Relaxed structures from a DFT study of the asymmetric 43.1° grain boundary (3 -15 5)/(13 -9 3) (Σ37) in fluorite CoSi2

They can include metastable forms and reference structures, such as a clean host or a free molecule. Learned potentials proposed many of the starting structures, and made any amorphous part.

A form of the boundary (96 Co and 192 Si atoms), relaxed in r2SCAN:
288
Lattice="8.4046 0 -0.0095 -0.8405 13.5259 -0.0026 -1.9219 -3.2577 31.8692" pbc="T T T"
Co 2.529 5.356 0.108
Si 0.827 9.481 0.133
Si 4.207 1.275 0.226
Co 0.023 2.593 0.446
Si 6.742 6.694 0.397
Si 0.839 12.084 0.592
Si 4.201 3.892 0.692
Co 5.05 13.372 0.862
Si 6.699 9.329 0.981
Si 1.689 1.117 1.067
Co 2.53 10.65 1.187
Si 4.186 6.535 1.252
Si 1.699 3.732 1.519
Co 0.011 7.836 1.542
Si 6.703 11.901 1.464
Co 5.873 5.052 1.745
Si 4.196 9.161 1.79
Si 7.602 0.976 1.885
Si 1.734 6.349 1.955
Co 3.385 2.271 2.118
Si 7.575 3.582 2.308
Si 4.176 11.794 2.305
Si 1.715 9.049 2.523
Co 0.023 13.027 2.532
Si 5.04 0.801 2.765
Si 7.487 6.17 2.822
Co 5.815 10.332 2.951
Si 5.107 3.408 3.131
Si 1.681 11.564 3.114
Co 3.315 7.54 3.232
Co 0.859 4.805 3.421
Si 7.464 8.875 3.363
Si 2.541 0.677 3.565
Si 5.082 6.069 3.646
Co 6.777 1.955 3.813
Si 2.627 3.316 3.943
Co 0.783 7.32 3.929
Si -0.869 11.461 3.943
Si 5.002 8.716 4.335
Co 3.349 12.719 4.298
Si 0.059 0.497 4.394
Si 2.684 5.748 4.445
Co 0.82 9.817 4.502
Si 0.094 3.101 4.647
Co 6.734 7.242 4.794
Si 5.026 11.246 4.914
Co 4.471 4.395 5.111
Si 5.955 0.332 5.245
Si 2.603 8.566 5.189
Co 1.733 1.822 5.437
Si -0.064 5.573 5.386
Si 2.356 11.096 5.617
Si 6.018 2.842 5.73
Co 6.777 12.446 6.016
Si 3.202 0.144 6.11
Si -0.07 8.297 6.073
Si 6.032 5.602 6.225
Co 1.703 6.751 6.204
Si -0.145 10.774 6.218
Si 3.557 2.798 6.368
Co 4.099 9.714 6.627
Si 5.821 8.137 6.742
Si 3.378 5.275 6.831
Si 0.581 0.542 6.939
Si 1.266 3.034 7.294
Si 3.263 7.695 7.542
Si 5.06 11.877 7.494
Co 0.992 12.148 7.459
Co 6.627 0.649 7.647
Co -0.083 4.91 7.674
Si 7.276 2.882 7.76
Si 2.836 11.082 8.046
Si 0.678 7.038 8.137
Co 4.05 -0.16 8.234
Si 4.763 1.967 8.325
Co -1.016 8.535 8.33
Si 6.62 6.341 8.449
Co 3.102 3.569 8.58
Si -0.189 10.595 8.69
Si 2.344 1.301 8.873
Si 5.754 10.008 8.971
Si 3.976 5.703 9.083
Co 6.662 12.192 9.08
Si -0.123 0.759 9.407
Si 1.49 5.03 9.452
Co 2.373 7.217 9.603
Co 6.531 2.189 9.743
Si 3.201 9.269 9.665
Si 5.711 0.019 9.802
Si 7.423 4.336 9.881
Co 1.593 10.838 9.991
Si 0.664 8.665 10.064
Si 3.236 -0.588 10.343
Si 4.849 3.646 10.37
Co 5.734 5.796 10.414
Si 6.596 7.956 10.527
Si -0.117 12.253 10.755
Co 1.538 0.884 10.897
Si 2.383 3.016 10.882
Co 4.932 9.448 11.026
Si 4.093 7.283 11.14
Si 5.797 11.572 11.185
Si -0.189 2.33 11.438
Co 0.676 4.444 11.459
Si 1.527 6.583 11.62
Si 3.234 10.897 11.718
Co 4.941 -0.512 11.838
Si 5.749 1.643 11.897
Si -1.001 5.929 12.049
Co -0.152 8.084 12.097
Si 0.725 10.217 12.166
Si 3.246 0.963 12.438
Co 4.061 3.113 12.433
Si 4.914 5.248 12.543
Si 6.572 9.538 12.69
Co -0.957 11.657 12.772
Si 0.693 0.289 12.934
Si 2.374 4.568 13.045
Co 3.232 6.707 13.151
Si 4.077 8.859 13.169
Si 6.614 -0.4 13.396
Co -1.001 1.753 13.488
Si -0.147 3.892 13.547
Si 1.533 8.176 13.698
Co 2.382 10.313 13.74
Si 4.062 -1.07 13.895
Si 5.732 3.23 14.031
Co 6.585 5.361 14.113
Si -0.98 7.504 14.182
Si 0.71 11.781 14.362
Co 2.388 0.393 14.482
Si 3.224 2.54 14.532
Si 4.918 6.828 14.701
Co 5.736 8.971 14.747
Si 6.587 11.106 14.848
Si 0.702 1.864 15.039
Co 1.539 4.001 15.105
Si 2.375 6.14 15.204
Si 4.061 10.432 15.327
Co 5.747 -0.961 15.447
Si 6.584 1.176 15.558
Si -0.136 5.47 15.682
Co 0.698 7.608 15.767
Si 1.536 9.75 15.821
Si 4.07 0.51 16.045
Co 4.908 2.651 16.099
Si 5.743 4.79 16.184
Si -0.977 9.084 16.309
Co -0.141 11.221 16.419
Si 1.545 -0.172 16.539
Si 3.232 4.12 16.662
Co 4.068 6.259 16.761
Si 4.904 8.396 16.828
Si -0.981 -0.846 17.018
Co -0.129 1.288 17.119
Si 0.688 3.432 17.166
Si 2.383 7.72 17.335
Co 3.218 9.867 17.384
Si 4.896 -1.521 17.504
Si 6.586 2.756 17.684
Co -0.978 4.899 17.753
Si -0.126 7.029 17.835
Si 1.544 11.33 17.971
Co 3.224 -0.053 18.126
Si 4.073 2.083 18.168
Si 5.753 6.368 18.319
Co 6.608 8.507 18.378
Si -1.008 10.66 18.471
Si 1.529 1.401 18.698
Co 2.375 3.553 18.715
Si 3.232 5.692 18.821
Si 4.913 9.971 18.932
Co 6.563 -1.398 19.094
Si -0.966 0.722 19.176
Si 0.692 5.012 19.324
Co 1.545 7.147 19.433
Si 2.361 9.297 19.428
Si 4.881 0.043 19.7
Co 5.759 2.176 19.769
Si 6.608 4.331 19.817
Si -0.143 8.616 19.969
Co 0.665 10.772 20.028
Si 2.372 -0.637 20.149
Si 4.079 3.677 20.246
Co 4.931 5.816 20.407
Si 5.795 7.93 20.428
Si -0.191 -1.313 20.682
Si 1.514 2.977 20.726
Co 0.674 0.812 20.84
Si 3.223 7.244 20.984
Co 4.068 9.376 20.969
Si 5.724 -1.994 21.111
Si -0.989 2.304 21.339
Co -0.128 4.463 21.452
Si 0.757 6.614 21.496
Si 2.371 10.848 21.524
Si 4.942 1.595 21.803
Co 4.013 -0.578 21.875
Si -1.817 5.924 21.985
Co -0.924 8.07 22.123
Si -0.105 10.241 22.065
Si 2.405 0.99 22.201
Co 3.233 3.043 22.263
Si 4.116 5.23 22.414
Si 5.729 9.501 22.459
Co -1.056 -1.932 22.786
Si 1.63 4.557 22.783
Si -0.148 0.252 22.895
Si 3.262 8.958 22.993
Si 5.795 -0.335 23.176
Co 2.504 6.691 23.287
Si -1.014 3.919 23.417
Co 6.622 1.725 23.536
Si 0.843 8.293 23.541
Co 1.557 10.42 23.632
Si 4.929 3.221 23.729
Si 2.77 -0.823 23.82
Si -1.67 7.378 24.106
Co 5.69 5.349 24.192
Co -1.021 9.611 24.22
Si 2.344 2.565 24.325
Co 4.614 -1.889 24.407
Si 0.546 -1.617 24.372
Si 4.341 7.226 24.572
Si 5.025 9.718 24.927
Si 2.228 4.985 25.036
Si -0.215 2.123 25.124
Co 1.507 0.546 25.239
Si 2.049 7.462 25.498
Si 5.752 -0.514 25.648
Si -0.426 4.658 25.641
Co 3.904 3.509 25.662
Si 5.677 1.963 25.794
Si 2.404 10.116 25.756
Co -1.171 -2.186 25.85
Si -0.412 7.418 26.136
Si 3.25 -0.836 26.249
Co 3.873 8.438 26.429
Si 5.67 4.687 26.48
Si -0.349 9.928 26.621
Si 3.003 1.694 26.677
Co 1.135 5.865 26.755
Si 0.58 -0.986 26.952
Co -1.128 3.018 27.073
Si 5.512 7.158 27.219
Co 4.786 0.443 27.364
Si 2.922 4.512 27.421
Si 0.604 1.543 27.531
Si 5.547 9.763 27.472
Co 2.257 -2.459 27.568
Si 6.475 -1.201 27.923
Co 4.824 2.939 27.937
Si 2.979 6.944 27.923
Co -1.171 8.304 28.053
Si 0.524 4.19 28.221
Si 3.065 9.582 28.302
Co 4.748 5.454 28.445
Si -1.858 1.385 28.503
Co 2.291 2.72 28.634
Si 0.499 6.852 28.735
Si 3.926 -1.305 28.752
Co -0.209 -0.072 28.915
Si -1.881 4.09 29.044
Si 0.566 9.459 29.101
Co 5.583 -2.767 29.334
Si 3.891 1.21 29.343
Si 1.43 -1.534 29.561
Si -1.969 6.678 29.558
Co 2.222 7.988 29.748
Si 3.872 3.911 29.911
Si -1.996 9.283 29.981
Si 1.41 1.099 30.076
Co -0.267 5.208 30.121
Co 5.595 2.424 30.324
Si 3.907 6.528 30.347
Si -1.097 -1.641 30.402
Si 1.42 3.725 30.615
Co 3.076 -0.391 30.679
Si 3.917 9.143 30.799
Si -1.092 0.93 30.885
Co 0.556 -3.112 31.004
Si 1.405 6.368 31.174
Si 4.767 -1.824 31.274
Co 5.583 7.667 31.421
Si -1.136 3.566 31.469
Si 1.399 8.985 31.64
Si 4.779 0.779 31.733
Co 3.078 4.903 31.758

A form of the boundary (90 Co and 180 Si atoms), relaxed in r2SCAN:
270
Lattice="8.4046 0 -0.0032 -0.8405 13.5259 0.0125 -2.3211 -3.2482 30.1133" pbc="T T T"
Si 5.054 9.454 0.086
Si 0 1.301 0.223
Co 6.716 5.373 0.169
Si 2.525 6.694 0.424
Co 4.201 2.617 0.491
Si 5.048 12.051 0.582
Si -0.002 3.927 0.729
Co 0.848 13.381 0.83
Si 2.535 9.288 0.912
Si 5.875 1.147 1.061
Si 0.006 6.526 1.241
Co 6.729 10.591 1.176
Si 2.528 11.915 1.399
Co 4.232 7.835 1.479
Si 5.87 3.768 1.592
Co 1.679 5.066 1.823
Si 0.003 9.12 1.753
Si 3.36 1.007 1.908
Co 7.563 2.296 2.11
Si 5.867 6.332 2.08
Si 0.007 11.759 2.24
Si 3.356 3.605 2.367
Co 4.214 13.05 2.478
Si 5.894 8.985 2.596
Si 0.854 0.858 2.718
Co 1.704 10.296 2.814
Si 3.367 6.222 2.86
Si 5.894 11.58 3.074
Si 0.823 3.446 3.201
Co 7.554 7.46 3.161
Si 3.403 8.845 3.362
Si 6.739 0.689 3.522
Co 4.999 4.722 3.547
Co 2.518 2.035 3.831
Si 0.9 6.041 3.794
Si 3.374 11.448 3.887
Si 6.747 3.29 4.017
Co -0.817 12.773 4.144
Si 0.852 8.641 4.154
Si 4.186 0.538 4.305
Si 6.691 5.866 4.589
Co 5.066 9.976 4.566
Co 2.596 7.272 4.737
Si 0.859 11.298 4.689
Si 4.196 3.093 4.879
Si 6.718 8.424 5.017
Co -0.021 4.404 5.1
Si 1.672 0.43 5.228
Co 5.886 1.691 5.421
Si 4.095 5.73 5.369
Si 6.791 11.189 5.537
Si 1.779 3.217 5.716
Co 2.51 12.496 5.822
Si 4.312 8.261 5.911
Si 7.67 0.285 5.993
Co 0.011 9.588 6.057
Si 4.228 11.01 6.361
Co 1.877 5.541 6.534
Si 5.149 -0.048 6.622
Si 7.466 2.848 6.614
Co 5.911 6.643 6.622
Si 1.634 8.007 6.585
Si -0.508 5.511 6.931
Co 0.907 1.58 7.086
Si 1.773 10.753 7.061
Si 4.907 2.28 7.355
Si 7.189 8.266 7.513
Si 2.868 0.714 7.581
Co 5.979 12.214 7.615
Co 2.951 3.312 7.728
Si 3.915 5.679 7.812
Si -0.624 10.694 7.909
Co 4.77 8.044 8.246
Si 5.451 10.152 8.368
Si -0.457 0.553 8.467
Si 1.429 5.002 8.619
Co 2.221 7.159 8.609
Si 2.9 9.312 8.717
Co 6.518 2.327 8.907
Si 5.582 0.205 8.964
Si 7.256 4.441 9.046
Si 0.488 8.55 9.324
Co 1.221 10.779 9.293
Si 4.689 3.745 9.392
Co 5.525 5.897 9.43
Si 3.002 -0.699 9.507
Co 1.373 0.861 9.715
Si 2.219 2.99 9.922
Si 6.397 7.95 9.889
Si -0.331 12.276 9.914
Si 3.792 7.285 10.257
Co 4.657 9.453 10.31
Si 5.489 11.577 10.425
Si -0.261 2.348 10.519
Co 0.54 4.476 10.583
Si 1.36 6.612 10.71
Co 4.72 -0.464 10.895
Si 2.969 10.879 10.91
Si 5.589 1.717 10.992
Si -1.187 5.911 11.151
Co -0.348 8.062 11.349
Si 3.017 1.013 11.444
Si 0.495 10.196 11.427
Co 3.894 3.149 11.477
Si 4.736 5.283 11.593
Si 0.542 0.33 11.949
Si 6.368 9.553 11.915
Co -1.198 11.708 11.865
Si 2.21 4.583 12.155
Co 3.043 6.717 12.279
Si 3.857 8.872 12.4
Si 6.38 -0.347 12.52
Co -1.141 1.765 12.536
Si -0.324 3.915 12.653
Si 1.361 8.182 12.893
Si 3.881 -1.047 13.002
Co 2.178 10.338 12.964
Si 5.56 3.237 13.105
Co 6.384 5.373 13.21
Si -1.18 7.508 13.402
Co 2.201 0.437 13.502
Si 0.497 11.82 13.478
Si 3.049 2.578 13.589
Si 4.718 6.84 13.838
Co 5.547 8.986 13.954
Si 6.392 11.129 13.984
Si 0.532 1.894 14.118
Co 1.358 4.026 14.204
Si 2.191 6.162 14.348
Si 3.863 10.45 14.529
Co 5.56 -0.94 14.574
Si 6.395 1.212 14.612
Si -0.334 5.481 14.81
Co 0.513 7.616 14.953
Si 1.352 9.758 15.029
Si 3.88 0.547 15.087
Co 4.718 2.689 15.163
Si 5.566 4.824 15.305
Si -1.163 9.093 15.504
Co -0.329 11.245 15.541
Si 1.368 -0.146 15.586
Si 3.041 4.143 15.767
Co 3.874 6.279 15.911
Si 4.7 8.411 15.997
Si -1.161 -0.824 16.132
Co -0.315 1.319 16.161
Si 0.513 3.465 16.277
Si 2.182 7.727 16.526
Si 4.735 -1.515 16.638
Co 3.031 9.868 16.613
Si 6.412 2.797 16.714
Co -1.152 4.932 16.905
Si -0.328 7.068 17.011
Si 1.351 11.352 17.114
Co 3.053 -0.033 17.151
Si 3.87 2.123 17.222
Si 5.555 6.39 17.462
Co 6.373 8.54 17.58
Si -1.148 10.652 17.595
Si 1.374 1.432 17.716
Co 2.189 3.588 17.837
Si 3.022 5.722 17.96
Si -1.136 0.752 18.2
Si 4.689 9.975 18.167
Co 6.429 -1.403 18.251
Si 0.496 5.022 18.522
Co 1.338 7.156 18.639
Si 4.736 0.109 18.688
Si 2.214 9.291 18.671
Co 5.58 2.243 18.766
Si 6.419 4.394 18.964
Si -0.358 8.588 19.123
Si 2.262 -0.574 19.206
Co 0.512 10.769 19.22
Si 3.872 3.693 19.406
Co 4.692 5.829 19.533
Si 5.493 7.957 19.596
Si -0.257 -1.272 19.69
Co 0.575 0.852 19.805
Si 1.439 3.02 19.858
Si 5.563 -1.971 20.201
Si -1.165 2.355 20.226
Si 3.012 7.315 20.193
Co 3.858 9.444 20.4
Si 2.23 11.004 20.609
Co -0.293 4.408 20.685
Si 0.542 6.56 20.723
Co 4.011 -0.474 20.823
Si 4.744 1.755 20.791
Si -2.024 5.864 21.07
Co -1.287 7.977 21.209
Si -0.351 10.1 21.152
Si 2.331 0.993 21.398
Co 3.011 3.145 21.507
Si 3.803 5.303 21.497
Si 5.689 9.752 21.648
Si -0.219 0.153 21.747
Co 0.461 2.26 21.87
Si 5.856 -0.389 22.206
Si 1.317 4.626 22.304
Co 2.28 6.993 22.388
Co -0.748 -1.909 22.501
Si 2.364 9.59 22.535
Si -1.958 2.039 22.602
Si 0.325 8.025 22.76
Co 4.325 8.725 23.03
Si 3.459 -0.448 23.054
Si 5.74 4.794 23.184
Si 3.597 2.298 23.53
Co -0.68 3.662 23.493
Si -2.234 7.457 23.501
Si 0.083 10.353 23.494
Co 3.355 4.764 23.582
Si 1.003 -0.705 23.754
Co 5.22 0.717 24.059
Si -2.438 10.02 24.123
Si 0.92 2.044 24.205
Co 2.721 -2.191 24.293
Si 3.452 7.088 24.399
Si -1.559 -0.884 24.578
Si 1.137 4.575 24.747
Co -0.654 8.613 24.695
Si 3.559 9.874 24.888
Co 5.253 5.901 25.015
Si -1.486 1.881 25.098
Si 1.035 7.212 25.236
Si 4.373 -0.993 25.426
Co 2.636 3.033 25.379
Co 0.166 0.329 25.55
Si -1.46 4.439 25.526
Si 1.046 9.767 25.811
Co 6.048 -2.468 25.971
Si 4.38 1.664 25.962
Si -1.516 7.015 26.098
Si 1.858 -1.143 26.229
Si 4.331 4.264 26.322
Co 2.714 8.27 26.284
Co 0.233 5.583 26.569
Si -1.507 9.616 26.593
Si 1.828 1.46 26.753
Si 4.408 6.858 26.915
Si -0.662 -1.275 27.041
Co -2.322 2.845 26.954
Co 3.528 0.008 27.302
Si 1.865 4.083 27.255
Si 4.377 9.447 27.397
Si -0.663 1.32 27.519
Co 1.018 -2.745 27.637
Si 1.875 6.7 27.749
Si 5.224 -1.454 27.875
Si -0.636 3.973 28.036
Co -2.331 8.009 28.006
Si 1.872 9.298 28.208
Co 3.553 5.239 28.292
Si 5.229 1.185 28.362
Si -0.639 6.537 28.524
Co 0.999 2.47 28.637
Si 2.704 -1.61 28.717
Co -1.498 -0.286 28.94
Si 5.226 3.779 28.874
Si -0.644 9.157 29.054
Si 2.697 1.017 29.204
Co 4.383 -3.076 29.286
Si 5.234 6.378 29.386
Si 0.184 -1.746 29.533
Co 1.031 7.688 29.624
Si 2.707 3.611 29.691
Co -1.484 4.931 29.947
Si 5.232 9.004 29.892
Si 0.177 0.85 30.029

A form of the boundary (90 Co and 180 Si atoms), relaxed in r2SCAN:
270
Lattice="8.4046 0 0.0016 -0.8405 13.5259 0.0067 -2.3042 -3.0862 30.0755" pbc="T T T"
Si 5.07 9.47 0.072
Si -0.014 1.297 0.225
Co 6.718 5.38 0.171
Si 2.519 6.682 0.424
Co 4.2 2.598 0.486
Si 5.05 12.057 0.591
Si 0.006 3.927 0.715
Co 0.847 13.394 0.847
Si 2.537 9.298 0.908
Si 5.869 1.13 1.048
Si 0.022 6.511 1.237
Co 6.738 10.605 1.186
Si 2.519 11.909 1.405
Co 4.245 7.865 1.46
Si 5.862 3.771 1.586
Si -0.005 9.112 1.756
Si 3.351 1.008 1.934
Co 1.698 5.042 1.879
Co 7.531 2.301 2.104
Si 5.862 6.332 2.078
Si 3.392 3.543 2.336
Si 0.009 11.769 2.259
Co 4.201 13.047 2.487
Si 5.892 9 2.597
Si 0.849 0.868 2.718
Si 3.413 6.291 2.796
Co 1.696 10.287 2.814
Si 0.758 3.388 3.146
Si 5.912 11.6 3.084
Co 7.528 7.448 3.15
Si 3.397 8.833 3.381
Si 6.725 0.683 3.505
Co 4.966 4.72 3.573
Si 0.768 6.072 3.792
Co 2.49 2.079 3.911
Si 3.386 11.418 3.863
Si 6.73 3.278 4.033
Si 0.863 8.62 4.14
Co 2.482 4.634 4.247
Co -0.786 12.829 4.194
Si 4.177 0.527 4.325
Si 6.722 5.819 4.612
Co 5.079 9.979 4.571
Co 2.584 7.175 4.739
Si 0.862 11.295 4.678
Si 4.234 3.067 4.919
Si 6.73 8.421 5.007
Co 0.057 4.295 5.173
Si 1.775 0.398 5.282
Co 5.878 1.664 5.417
Si 4.193 5.773 5.44
Si 6.81 11.186 5.536
Co 2.576 12.403 5.786
Si 1.779 3.099 5.912
Si 4.323 8.257 5.89
Si 7.574 0.227 5.991
Co 0.017 9.586 6.025
Si 4.27 11 6.376
Co 1.899 5.585 6.583
Co 5.97 6.66 6.637
Si 1.631 8.03 6.58
Si 5.134 -0.061 6.689
Si 7.471 2.737 6.659
Si -0.462 5.552 6.93
Si 1.799 10.706 7.025
Si 4.914 2.311 7.357
Si 7.202 8.316 7.519
Si 2.267 1.291 7.666
Co 3.044 3.459 7.743
Co 6.184 12.316 7.763
Si 3.957 5.758 7.878
Si -0.561 10.717 7.876
Co 4.801 8.083 8.228
Si -0.31 0.852 8.3
Si 5.45 10.22 8.326
Co 2.244 7.22 8.611
Si 1.471 5.069 8.658
Si 2.933 9.365 8.717
Si 5.647 0.294 8.945
Co 6.549 2.432 8.864
Si 7.282 4.534 9.057
Co 1.257 10.857 9.247
Si 0.513 8.623 9.314
Si 3.016 -0.605 9.41
Si 4.744 3.82 9.418
Co 5.568 5.983 9.469
Co 1.392 0.904 9.726
Si -0.391 12.354 9.802
Si 2.254 3.047 9.924
Si 6.42 8.033 9.897
Si 3.819 7.364 10.256
Co 4.679 9.536 10.28
Si 5.526 11.683 10.34
Si -0.242 2.408 10.498
Co 0.565 4.534 10.585
Si 1.382 6.682 10.715
Co 4.722 -0.375 10.842
Si 2.988 10.976 10.875
Si 5.618 1.8 10.963
Si -1.149 5.991 11.16
Co -0.314 8.148 11.338
Si 3.033 1.077 11.438
Si 0.518 10.294 11.386
Co 3.915 3.215 11.478
Si 4.76 5.352 11.599
Co -1.186 11.779 11.832
Si 0.554 0.384 11.922
Si 6.387 9.639 11.89
Si 2.238 4.657 12.152
Co 3.068 6.794 12.27
Si 3.881 8.957 12.373
Si 6.39 -0.28 12.481
Co -1.125 1.83 12.517
Si -0.31 3.977 12.646
Si 1.391 8.267 12.877
Co 2.2 10.421 12.937
Si 3.896 -0.964 12.961
Si 5.581 3.307 13.095
Co 6.408 5.445 13.205
Si -1.161 7.586 13.381
Co 2.212 0.505 13.494
Si 0.508 11.892 13.451
Si 3.062 2.643 13.578
Si 4.745 6.921 13.824
Co 5.568 9.068 13.931
Si 6.416 11.208 13.962
Si 0.545 1.965 14.101
Co 1.373 4.1 14.191
Si 2.206 6.237 14.33
Co 5.574 -0.867 14.544
Si 3.884 10.528 14.501
Si 6.412 1.282 14.592
Si -0.31 5.562 14.794
Co 0.533 7.7 14.928
Si 1.371 9.841 15.005
Si 3.895 0.614 15.072
Co 4.733 2.755 15.149
Si 5.575 4.893 15.283
Si -1.147 9.173 15.485
Co -0.309 11.322 15.534
Si 1.382 -0.073 15.576
Si 3.06 4.218 15.748
Co 3.893 6.355 15.887
Si 4.72 8.49 15.977
Si -1.151 -0.753 16.116
Co -0.303 1.387 16.147
Si 0.521 3.534 16.254
Si 2.203 7.812 16.499
Si 4.757 -1.437 16.627
Co 3.054 9.95 16.583
Si 6.427 2.869 16.697
Co -1.142 5.01 16.872
Si -0.315 7.148 16.983
Co 3.066 0.034 17.141
Si 1.37 11.419 17.116
Si 3.875 2.188 17.201
Si 5.575 6.478 17.432
Co 6.391 8.625 17.56
Si -1.124 10.735 17.596
Si 1.385 1.498 17.704
Co 2.197 3.661 17.808
Si 3.028 5.798 17.926
Co 6.452 -1.324 18.246
Si -1.121 0.816 18.188
Si 4.711 10.071 18.155
Si 0.505 5.103 18.479
Co 1.35 7.24 18.6
Si 2.232 9.378 18.64
Si 4.747 0.161 18.692
Co 5.58 2.307 18.74
Si 6.414 4.464 18.918
Si -0.353 8.655 19.115
Si 2.278 -0.521 19.203
Co 0.543 10.83 19.235
Si 3.884 3.773 19.362
Co 4.701 5.921 19.493
Si 5.508 8.047 19.579
Si -0.261 -1.228 19.738
Co 0.587 0.919 19.797
Si 1.446 3.091 19.821
Si -1.154 2.422 20.181
Si 3.011 7.408 20.154
Si 5.656 -1.899 20.275
Co 3.873 9.551 20.351
Co -0.303 4.472 20.608
Si 0.522 6.635 20.66
Si 2.25 11.06 20.667
Co 4.009 -0.402 20.83
Si 4.753 1.832 20.763
Si -2.017 5.921 21.021
Si -0.382 10.161 21.133
Co -1.284 8.023 21.214
Si 2.332 1.09 21.36
Si 3.795 5.386 21.42
Co 3.021 3.235 21.466
Si -0.185 0.235 21.751
Co 0.464 2.372 21.849
Si 5.575 9.603 21.778
Si 5.826 -0.262 22.201
Si 1.308 4.697 22.2
Co -0.918 -1.861 22.315
Co 2.222 6.996 22.334
Si 2.999 9.164 22.412
Si -1.936 2.139 22.559
Si 0.352 8.144 22.721
Si 3.467 -0.251 23.052
Si 5.728 4.903 23.147
Co -0.705 3.795 23.44
Si -2.206 7.718 23.418
Si 0.132 10.516 23.389
Si 3.634 2.425 23.498
Co 3.367 4.87 23.494
Si 0.995 -0.545 23.702
Co 5.248 0.869 24.052
Si -2.308 10.228 24.086
Si 0.942 2.198 24.188
Si 3.486 7.356 24.166
Co 2.689 -1.948 24.291
Si -1.545 -0.731 24.542
Si 1.072 4.682 24.638
Co -0.612 8.791 24.66
Si 3.49 10.057 24.796
Co 5.209 6.16 24.904
Si -1.465 2.034 25.07
Si 1.032 7.388 25.158
Co 2.682 3.28 25.338
Si 4.404 -0.84 25.4
Co 0.187 0.476 25.506
Si -1.457 4.636 25.466
Co 2.784 5.821 25.831
Si 1.088 9.928 25.752
Co 6.051 -2.374 25.884
Si 4.402 1.835 25.937
Si -1.465 7.177 26.045
Si 1.879 -0.963 26.214
Co 2.775 8.376 26.167
Si 4.497 4.383 26.285
Co 0.3 5.735 26.505
Si -1.459 9.772 26.573
Si 1.868 1.622 26.697
Co -2.262 3.007 26.927
Si 4.508 7.067 26.932
Si -0.647 -1.145 26.994
Co 3.57 0.168 27.264
Si 1.852 4.164 27.281
Si 4.416 9.587 27.359
Si -0.626 1.455 27.481
Co 1.065 -2.592 27.591
Si 1.873 6.912 27.741
Si 5.257 -1.314 27.818
Si -0.596 4.123 28
Co -2.265 8.154 27.974
Si 1.914 9.447 28.144
Co 3.567 5.413 28.199
Si 5.271 1.343 28.322
Si -0.596 6.684 28.492
Co 1.021 2.59 28.618
Si 2.746 -1.454 28.673
Si 5.244 3.944 28.841
Co -1.472 -0.15 28.892
Si -0.604 9.325 29.03
Co 4.419 -2.939 29.23
Si 2.728 1.157 29.169
Si 5.26 6.528 29.363
Si 0.216 -1.602 29.487
Co 1.066 7.857 29.592
Si 2.747 3.773 29.653
Co -1.453 5.075 29.907
Si 5.279 9.158 29.852
Si 0.195 0.985 30.005
